Relaxed crystal structures

LaOBr (P4/nmm), relaxed in rev-vdW-DF2:
{"group": "P4/nmm", "origin": 2, "cell": {"a": 4.14, "c": 7.421}, "sites": [["La", "2c", 0.25, 0.25, 0.1616], ["O", "2a", 0.75, 0.25, 0], ["Br", "2c", 0.25, 0.25, 0.6367]]}

NaZnAs (P4/nmm), relaxed in rev-vdW-DF2:
{"group": "P4/nmm", "origin": 2, "cell": {"a": 4.157, "c": 7.066}, "sites": [["Na", "2c", 0.25, 0.25, 0.3514], ["Zn", "2a", 0.75, 0.25, 0], ["As", "2c", 0.25, 0.25, 0.7805]]}

KLiTe (P4/nmm), relaxed in rev-vdW-DF2:
{"group": "P4/nmm", "origin": 2, "cell": {"a": 4.799, "c": 7.675}, "sites": [["K", "2c", 0.25, 0.25, 0.3368], ["Li", "2a", 0.75, 0.25, 0], ["Te", "2c", 0.25, 0.25, 0.7993]]}

RbCaSb (P4/nmm), relaxed in rev-vdW-DF2:
{"group": "P4/nmm", "origin": 2, "cell": {"a": 5.333, "c": 8.437}, "sites": [["Rb", "2c", 0.25, 0.25, 0.3642], ["Ca", "2a", 0.75, 0.25, 0], ["Sb", "2c", 0.25, 0.25, 0.8018]]}
